Relaxed structures: Pnna BiTaO4(110) on P63mc AlN(10-10)

1 cell of BiTaO4(110) on 4 of AlN(10-10), with [001] along [0001]; the film is strained by +0.2% and −4.8% in the plane and +1.8% along its normal. The learned potential PET-MAD placed the film on the substrate, for up to three pairs of terminations. DFT then relaxed up to 6 Å on each side of the interface, with the rest of the substrate held and the rest of the film rigid, and the same atoms of each slab alone.

The interface (56 Al, 16 Bi, 56 N, 64 O and 16 Ta atoms), relaxed in r2SCAN+rVV10:
208
Lattice="0 4.9718 0 -12.4063 0 0 0 0 53.76" pbc="T T F"
N -9.306 3.088 7.187
N -6.205 3.088 7.187
N -3.103 3.088 7.187
N -0.002 3.088 7.187
Al -9.308 4.838 7.383
Al -6.206 4.838 7.383
Al -3.104 4.838 7.383
Al -0.003 4.838 7.383
N -10.858 0.605 8.017
N -7.757 0.605 8.017
N -4.655 0.605 8.017
N -1.553 0.605 8.017
Al -10.856 2.504 7.953
Al -7.755 2.504 7.953
Al -4.653 2.504 7.953
Al -1.552 2.504 7.953
N -10.857 3.065 9.827
N -7.755 3.065 9.827
N -4.654 3.065 9.827
N -1.552 3.065 9.827
Al -10.857 4.949 9.863
Al -7.755 4.949 9.863
Al -4.654 4.949 9.863
Al -1.552 4.949 9.863
N -9.306 0.586 10.713
N -6.205 0.586 10.713
N -3.103 0.586 10.713
N -0.002 0.586 10.713
Al -9.306 2.49 10.709
Al -6.204 2.49 10.709
Al -3.103 2.49 10.709
Al -0.001 2.49 10.709
N -9.305 3.066 12.507
N -6.203 3.066 12.507
N -3.102 3.066 12.507
N 0 3.066 12.507
Al -9.305 4.963 12.507
Al -6.203 4.963 12.507
Al -3.102 4.963 12.507
Al 0 4.963 12.507
N -10.856 0.58 13.403
N -7.754 0.58 13.403
N -4.652 0.58 13.403
N -1.551 0.58 13.403
Al -10.856 2.478 13.403
Al -7.754 2.478 13.403
Al -4.652 2.478 13.403
Al -1.551 2.478 13.403
N -10.856 3.066 15.193
N -7.754 3.066 15.193
N -4.652 3.066 15.193
N -1.551 3.066 15.193
Al -10.856 4.963 15.193
Al -7.754 4.963 15.193
Al -4.652 4.963 15.193
Al -1.551 4.963 15.193
N -9.305 0.58 16.089
N -6.203 0.58 16.089
N -3.102 0.58 16.089
N 0 0.58 16.089
Al -9.305 2.478 16.089
Al -6.203 2.478 16.089
Al -3.102 2.478 16.089
Al 0 2.478 16.089
N -9.305 3.066 17.88
N -6.203 3.066 17.88
N -3.102 3.066 17.88
N 0 3.066 17.88
Al -9.305 4.963 17.88
Al -6.203 4.963 17.88
Al -3.102 4.963 17.88
Al 0 4.963 17.88
N -10.856 0.58 18.775
N -7.754 0.58 18.775
N -4.652 0.58 18.775
N -1.551 0.58 18.775
Al -10.856 2.478 18.775
Al -7.754 2.478 18.775
Al -4.652 2.478 18.775
Al -1.551 2.478 18.775
Al -7.751 4.961 20.55
Al -4.628 0.011 20.573
N -10.868 3.052 20.558
N -7.762 3.069 20.56
N -4.66 3.083 20.564
N -1.556 3.068 20.567
Al -10.861 4.948 20.575
Al -1.548 4.971 20.598
N -6.209 0.608 21.405
Al -9.313 2.455 21.42
N -12.382 0.561 21.523
N -9.299 0.559 21.473
N -3.086 0.6 21.499
Al -6.207 2.501 21.464
Al -3.118 2.497 21.471
Al -0.016 2.462 21.454
Al -6.143 0.052 23.177
N -9.359 3.014 23.198
N -0.017 3.033 23.244
N -3.15 3.125 23.243
N -6.248 3.132 23.266
Al -9.247 4.916 23.252
Al -3.128 0.051 23.37
Al -12.383 4.916 23.352
N -7.682 0.655 24.137
N -4.708 0.651 24.106
Al -10.886 2.308 24.058
Al -7.811 2.519 24.099
Al -1.62 2.534 24.075
N -1.496 0.655 24.214
Al -4.685 2.482 24.154
N -10.739 0.419 24.307
O -8.184 3.383 25.639
O -11.105 2.859 25.691
O -1.888 3.001 25.809
O -4.739 3.034 25.858
Bi -6.785 4.939 26.096
Ta -10.136 4.369 26.176
Bi -1.131 1.059 26.581
O -3.158 0.373 26.991
O -8.746 0.623 27.068
Ta -3.407 3.53 27.135
O -11.396 0.155 27.261
O -9.787 3.212 27.851
O -7.08 2.498 28.152
O -2.187 2.581 28.396
O -4.663 3.644 28.51
Ta -8.787 1.857 28.634
O -0.907 0.467 29.105
Bi -5.459 1.861 29.37
Bi -11.534 4.297 29.39
O -10.295 1.004 29.708
O -7.624 0.555 29.875
Ta -1.83 1.73 30.219
O -8.839 2.999 30.331
O -3.55 2.426 30.736
O -6.05 3.258 30.83
O -0.63 2.814 31.08
Ta -7.705 4.218 31.23
O -2.058 0.355 31.548
O -11.814 0.023 31.631
Bi -10.425 1.6 31.982
Bi -4.224 4.069 31.998
O -6.48 0.352 32.447
O -9.125 4.947 32.352
Ta -0.761 4.178 32.771
O -7.711 2.854 32.886
O -4.875 2.504 33.334
O -2.462 3.352 33.253
O -12.028 3 33.697
Ta -6.576 1.672 33.811
O -0.861 0.532 34.128
O -10.617 0.905 34.229
Bi -3.114 1.783 34.586
Bi -9.325 4.249 34.593
O -7.927 0.849 34.948
O -5.276 0.515 35.025
Ta -12.019 1.667 35.36
O -6.551 2.972 35.48
O -1.304 2.518 35.828
O -3.716 3.333 35.931
O -10.875 2.872 36.28
Ta -5.41 4.181 36.396
O -12.147 0.355 36.722
O -9.497 0.023 36.805
Bi -8.108 1.6 37.156
Bi -1.907 4.069 37.172
O -6.808 4.947 37.526
O -4.163 0.352 37.621
Ta -10.85 4.178 37.945
O -5.394 2.854 38.06
O -0.145 3.352 38.427
O -2.558 2.504 38.508
O -9.71 3 38.871
Ta -4.259 1.672 38.985
O -10.95 0.532 39.302
O -8.3 0.905 39.403
Bi -0.797 1.783 39.76
Bi -7.008 4.249 39.767
O -5.61 0.849 40.122
O -2.958 0.515 40.199
Ta -9.702 1.667 40.534
O -4.322 3.004 40.648
O -11.38 2.374 41.051
O -1.459 3.212 41.182
Ta -3.07 4.142 41.542
O -8.528 2.774 41.571
O -9.789 0.191 41.769
O -7.105 4.967 42.002
Bi -5.719 1.605 42.272
O -1.706 0.438 42.519
Bi -12.056 4.237 42.652
O -4.374 0.048 42.778
Ta -8.61 4.274 43.032
O -3.129 2.832 43.218
O -10.165 3.332 43.841
Ta -1.654 1.746 43.936
O -12.108 0.954 44.07
O -7.277 3.233 44.062
O -8.834 0.727 44.263
O -0.685 3.317 44.312
O -5.796 0.907 44.869
Bi -4.168 4.474 44.992
Bi -10.406 1.772 45.243
O -2.6 1.07 45.368
Ta -6.882 2.293 45.626
O -5.674 3.393 46.433
O -8.419 2.12 46.58

The strained slab of Pnna BiTaO4(110) alone (16 Bi, 64 O and 16 Ta atoms), relaxed in r2SCAN+rVV10:
96
Lattice="0 4.9718 0 -12.4063 0 0 0 0 34.56" pbc="T T F"
O -8.938 3.62 6.598
O -11.682 2.438 6.757
Ta -10.495 3.547 7.563
O -2.389 4.761 7.77
Bi -7.049 4.071 7.873
Bi -0.824 1.369 8.169
O -11.618 4.926 8.287
O -4.263 2.492 8.777
O -8.64 0.123 8.853
O -10.151 2.603 9.133
O -5.289 4.829 9.103
Ta -3.338 4.083 9.187
O -7.25 2.481 9.253
O -1.848 3.034 9.927
Ta -8.786 1.549 10.132
O -0.608 0.856 10.366
Bi -5.322 1.586 10.425
O -3.276 0.453 10.591
Bi -11.704 4.24 10.881
O -10.288 0.854 11.152
O -7.577 0.612 11.323
Ta -1.941 1.718 11.599
O -8.826 3.018 11.589
O -3.532 2.68 11.944
O -6.002 3.436 12.125
O -0.686 2.844 12.505
Ta -7.654 4.139 12.626
O -2.065 0.372 12.936
O -11.821 0.04 13.019
Bi -10.432 1.617 13.37
Bi -4.231 4.086 13.386
O -9.133 4.964 13.74
O -6.487 0.369 13.836
Ta -0.768 4.195 14.159
O -7.718 2.871 14.274
O -2.47 3.369 14.641
O -4.883 2.521 14.722
O -12.035 3.017 15.085
Ta -6.583 1.689 15.199
O -0.868 0.549 15.517
O -10.624 0.922 15.617
Bi -3.121 1.8 15.974
Bi -9.332 4.266 15.981
O -7.935 0.866 16.336
O -5.283 0.532 16.413
Ta -12.027 1.684 16.748
O -6.558 2.989 16.868
O -1.312 2.535 17.216
O -3.724 3.35 17.32
O -10.882 2.889 17.668
Ta -5.418 4.198 17.785
O -12.155 0.372 18.11
O -9.504 0.04 18.193
Bi -8.115 1.617 18.544
Bi -1.914 4.086 18.56
O -6.816 4.964 18.914
O -4.17 0.369 19.009
Ta -10.857 4.195 19.333
O -5.401 2.871 19.448
O -0.152 3.369 19.815
O -2.566 2.521 19.896
O -9.718 3.017 20.259
Ta -4.266 1.689 20.373
O -10.957 0.549 20.691
O -8.307 0.922 20.791
Bi -0.804 1.8 21.148
Bi -7.015 4.266 21.155
O -5.618 0.866 21.51
O -2.966 0.532 21.587
Ta -9.71 1.684 21.922
O -4.329 3.021 22.037
O -11.387 2.391 22.439
O -1.467 3.229 22.57
Ta -3.077 4.159 22.93
O -8.536 2.791 22.959
O -9.796 0.208 23.157
O -7.112 0.012 23.39
Bi -5.726 1.621 23.66
O -1.714 0.455 23.908
Bi -12.064 4.254 24.04
O -4.381 0.065 24.166
Ta -8.617 4.291 24.42
O -3.137 2.849 24.606
O -10.172 3.349 25.229
Ta -1.661 1.763 25.324
O -12.115 0.971 25.458
O -7.284 3.249 25.45
O -8.841 0.743 25.651
O -0.692 3.334 25.7
O -5.803 0.924 26.257
Bi -4.175 4.491 26.38
Bi -10.413 1.789 26.631
O -2.607 1.087 26.756
Ta -6.889 2.31 27.014
O -5.681 3.41 27.822
O -8.427 2.137 27.969

The interface (56 Al, 16 Bi, 56 N, 64 O and 16 Ta atoms), relaxed in r2SCAN+rVV10:
208
Lattice="0 4.9718 0 -12.4063 0 0 0 0 53.76" pbc="T T F"
N -9.306 3.088 6.787
N -6.205 3.088 6.787
N -3.103 3.088 6.787
N -0.002 3.088 6.787
Al -9.308 4.838 6.983
Al -6.206 4.838 6.983
Al -3.104 4.838 6.983
Al -0.003 4.838 6.983
N -10.858 0.605 7.616
N -7.757 0.605 7.616
N -4.655 0.605 7.616
N -1.553 0.605 7.616
Al -10.856 2.504 7.553
Al -7.755 2.504 7.553
Al -4.653 2.504 7.553
Al -1.552 2.504 7.553
N -10.857 3.065 9.426
N -7.755 3.065 9.426
N -4.654 3.065 9.426
N -1.552 3.065 9.426
Al -10.857 4.949 9.462
Al -7.755 4.949 9.462
Al -4.654 4.949 9.462
Al -1.552 4.949 9.462
N -9.306 0.586 10.312
N -6.205 0.586 10.312
N -3.103 0.586 10.312
N -0.002 0.586 10.312
Al -9.306 2.49 10.308
Al -6.204 2.49 10.308
Al -3.103 2.49 10.308
Al -0.001 2.49 10.308
N -9.305 3.066 12.107
N -6.203 3.066 12.107
N -3.102 3.066 12.107
N 0 3.066 12.107
Al -9.305 4.963 12.107
Al -6.203 4.963 12.107
Al -3.102 4.963 12.107
Al 0 4.963 12.107
N -10.856 0.58 13.002
N -7.754 0.58 13.002
N -4.652 0.58 13.002
N -1.551 0.58 13.002
Al -10.856 2.478 13.002
Al -7.754 2.478 13.002
Al -4.652 2.478 13.002
Al -1.551 2.478 13.002
N -10.856 3.066 14.793
N -7.754 3.066 14.793
N -4.652 3.066 14.793
N -1.551 3.066 14.793
Al -10.856 4.963 14.793
Al -7.754 4.963 14.793
Al -4.652 4.963 14.793
Al -1.551 4.963 14.793
N -9.305 0.58 15.688
N -6.203 0.58 15.688
N -3.102 0.58 15.688
N 0 0.58 15.688
Al -9.305 2.478 15.688
Al -6.203 2.478 15.688
Al -3.102 2.478 15.688
Al 0 2.478 15.688
N -9.305 3.066 17.479
N -6.203 3.066 17.479
N -3.102 3.066 17.479
N 0 3.066 17.479
Al -9.305 4.963 17.479
Al -6.203 4.963 17.479
Al -3.102 4.963 17.479
Al 0 4.963 17.479
N -10.856 0.58 18.374
N -7.754 0.58 18.374
N -4.652 0.58 18.374
N -1.551 0.58 18.374
Al -10.856 2.478 18.374
Al -7.754 2.478 18.374
Al -4.652 2.478 18.374
Al -1.551 2.478 18.374
N -7.755 3.067 20.146
N -10.874 3.066 20.172
N -4.648 3.066 20.172
N -1.565 3.068 20.178
Al -10.871 4.969 20.166
Al -7.74 4.958 20.154
Al -4.637 4.968 20.175
Al -1.554 4.969 20.186
N -9.306 0.584 21.026
N -6.208 0.578 21.03
Al -9.292 2.472 21.001
N -12.401 0.581 21.111
N -3.081 0.579 21.079
Al -6.205 2.467 21.053
Al -3.12 2.475 21.111
Al -0.034 2.478 21.052
N -9.31 3.077 22.806
N -6.269 3.064 22.817
Al -9.327 4.945 22.797
Al -6.098 4.939 22.83
Al -3.132 0.012 22.917
N -3.126 3.074 22.92
N -0.021 3.081 22.888
Al -12.385 0.008 22.954
Al -10.853 2.384 23.455
N -7.731 0.566 23.576
N -4.647 0.62 23.674
Al -7.779 2.463 23.726
N -10.781 0.617 23.762
N -1.524 0.598 23.825
Al -4.744 2.425 23.777
Al -1.593 2.466 23.804
O -7.879 4.898 24.91
O -5.332 3.041 25.345
O -8.153 2.47 25.468
Bi -1.724 4.438 25.869
Bi -9.548 0.88 26.243
Ta -6.725 3.679 26.39
O -11.853 4.322 26.558
O -5.706 0.009 27.328
O -8.367 4.512 27.331
O -6.82 2.469 27.821
O -1.201 2.819 27.923
O -4.039 2.146 28.177
Ta -11.952 3.66 28.315
O -10.705 2.199 28.454
Ta -5.569 1.261 28.763
O -10.263 4.722 29.134
Bi -2.273 1.482 29.207
O -0.278 0.117 29.342
Bi -8.367 3.756 29.486
O -7.204 0.565 29.803
O -4.481 0.117 29.973
Ta -11.086 1.181 30.243
O -0.155 2.457 30.406
O -5.693 2.588 30.362
O -2.8 2.914 30.79
O -9.889 2.298 31.194
Ta -4.516 3.724 31.311
O -11.283 4.873 31.611
O -8.633 4.542 31.694
Bi -7.244 1.147 32.046
Bi -1.043 3.616 32.061
O -5.944 4.494 32.416
O -3.299 4.871 32.511
Ta -9.986 3.725 32.834
O -4.53 2.401 32.949
O -11.688 2.899 33.316
O -1.694 2.051 33.398
O -8.847 2.547 33.761
Ta -3.395 1.218 33.874
O -10.086 0.079 34.192
O -7.436 0.452 34.293
Bi -12.339 1.33 34.649
Bi -6.144 3.796 34.656
O -4.746 0.396 35.011
O -2.095 0.062 35.088
Ta -8.838 1.214 35.423
O -3.37 2.519 35.543
O -10.53 2.065 35.891
O -0.535 2.879 35.995
O -7.694 2.419 36.343
Ta -2.229 3.728 36.46
O -8.966 4.873 36.785
O -6.316 4.542 36.868
Bi -4.927 1.147 37.22
Bi -11.132 3.616 37.235
O -3.627 4.494 37.59
O -0.982 4.871 37.685
Ta -7.669 3.725 38.008
O -2.213 2.401 38.123
O -9.37 2.899 38.49
O -11.784 2.051 38.572
O -6.529 2.547 38.934
Ta -1.078 1.218 39.048
O -7.769 0.079 39.366
O -5.119 0.452 39.467
Bi -10.022 1.33 39.823
Bi -3.827 3.796 39.83
O -2.429 0.396 40.185
O -12.184 0.062 40.262
Ta -6.521 1.214 40.597
O -1.145 2.615 40.706
O -8.245 1.984 41.096
O -10.759 2.688 41.313
O -5.427 2.434 41.553
Ta -12.369 3.762 41.65
O -6.585 4.861 41.956
O -3.857 4.438 42.098
Bi -2.599 1.241 42.472
Bi -8.946 3.45 42.572
O -0.795 0.198 42.749
O -10.804 4.791 42.662
Ta -5.333 3.737 43.131
O -0.311 2.692 43.358
Ta -11.543 1.236 43.759
O -7.019 2.813 43.843
O -9.829 2.096 43.965
O -4.253 2.538 44.065
O -5.495 0.159 44.515
O -2.791 0.372 44.561
Bi -7.245 1.214 45.161
O -11.92 0.657 45.4
Ta -4.065 1.425 45.78
Bi -1.702 4.409 46.132
O -2.726 2.6 46.297
O -5.799 1.977 46.422
O -3.493 0.16 47.04

The strained slab of Pnna BiTaO4(110) alone (16 Bi, 64 O and 16 Ta atoms), relaxed in r2SCAN+rVV10:
96
Lattice="0 4.9718 0 -12.4063 0 0 0 0 35.84" pbc="T T F"
O -8.399 3.679 6.709
O -5.362 3.146 7.441
O -7.536 1.247 7.626
Bi -9.467 0.208 7.691
Ta -7.165 2.974 8.014
O -11.423 4.232 8.523
Bi -3.873 3.794 8.732
O -8.439 4.087 9.206
O -5.412 4.878 9.573
O -6.72 2.442 9.877
O -1.129 2.882 9.986
O -3.98 2.225 10.11
Ta -11.826 3.721 10.205
O -10.704 2.267 10.634
Ta -5.636 1.255 10.886
O -10.174 4.779 11.192
O -0.188 0.162 11.285
Bi -2.047 1.535 11.353
Bi -8.377 3.682 11.438
O -7.192 0.528 11.791
O -4.403 0.17 12.098
Ta -11.036 1.17 12.333
O -5.593 2.576 12.429
O -0.25 2.26 12.652
O -2.753 2.96 12.857
O -9.868 2.311 13.283
Ta -4.45 3.766 13.397
O -11.234 4.868 13.711
O -8.583 4.536 13.795
Bi -7.194 1.142 14.146
Bi -0.994 3.611 14.161
O -5.895 4.489 14.516
O -3.25 4.865 14.611
Ta -9.936 3.719 14.934
O -4.48 2.395 15.05
O -11.638 2.894 15.417
O -1.645 2.046 15.498
O -8.797 2.542 15.861
Ta -3.345 1.213 15.974
O -10.036 0.074 16.292
O -7.386 0.447 16.393
Bi -12.29 1.325 16.749
Bi -6.094 3.791 16.756
O -4.697 0.391 17.111
O -2.045 0.057 17.188
Ta -8.789 1.209 17.523
O -3.32 2.514 17.643
O -10.48 2.06 17.991
O -0.486 2.874 18.095
O -7.644 2.414 18.443
Ta -2.18 3.723 18.56
O -8.917 4.868 18.886
O -6.266 4.536 18.969
Bi -4.877 1.142 19.32
Bi -11.083 3.611 19.335
O -3.578 4.489 19.69
O -0.932 4.865 19.785
Ta -7.619 3.719 20.108
O -2.163 2.395 20.224
O -9.321 2.894 20.591
O -11.734 2.046 20.672
O -6.48 2.542 21.035
Ta -1.028 1.213 21.148
O -7.719 0.074 21.466
O -5.069 0.447 21.567
Bi -9.973 1.325 21.923
Bi -3.777 3.791 21.93
O -2.38 0.391 22.286
O -12.134 0.057 22.362
Ta -6.472 1.209 22.697
O -1.096 2.609 22.807
O -8.195 1.979 23.197
O -10.709 2.683 23.414
O -5.378 2.429 23.653
Ta -12.319 3.757 23.75
O -6.535 4.855 24.056
O -3.807 4.433 24.198
Bi -2.549 1.235 24.572
Bi -8.897 3.445 24.673
O -0.745 0.193 24.85
O -10.754 4.786 24.762
Ta -5.284 3.732 25.231
O -0.261 2.687 25.458
Ta -11.494 1.231 25.86
O -6.969 2.808 25.943
O -9.779 2.091 26.065
O -4.203 2.533 26.166
O -5.446 0.153 26.616
O -2.742 0.366 26.661
Bi -7.196 1.209 27.261
O -11.87 0.652 27.5
Ta -4.015 1.42 27.88
Bi -1.652 4.404 28.232
O -2.676 2.594 28.397
O -5.75 1.972 28.522
O -3.443 0.155 29.141
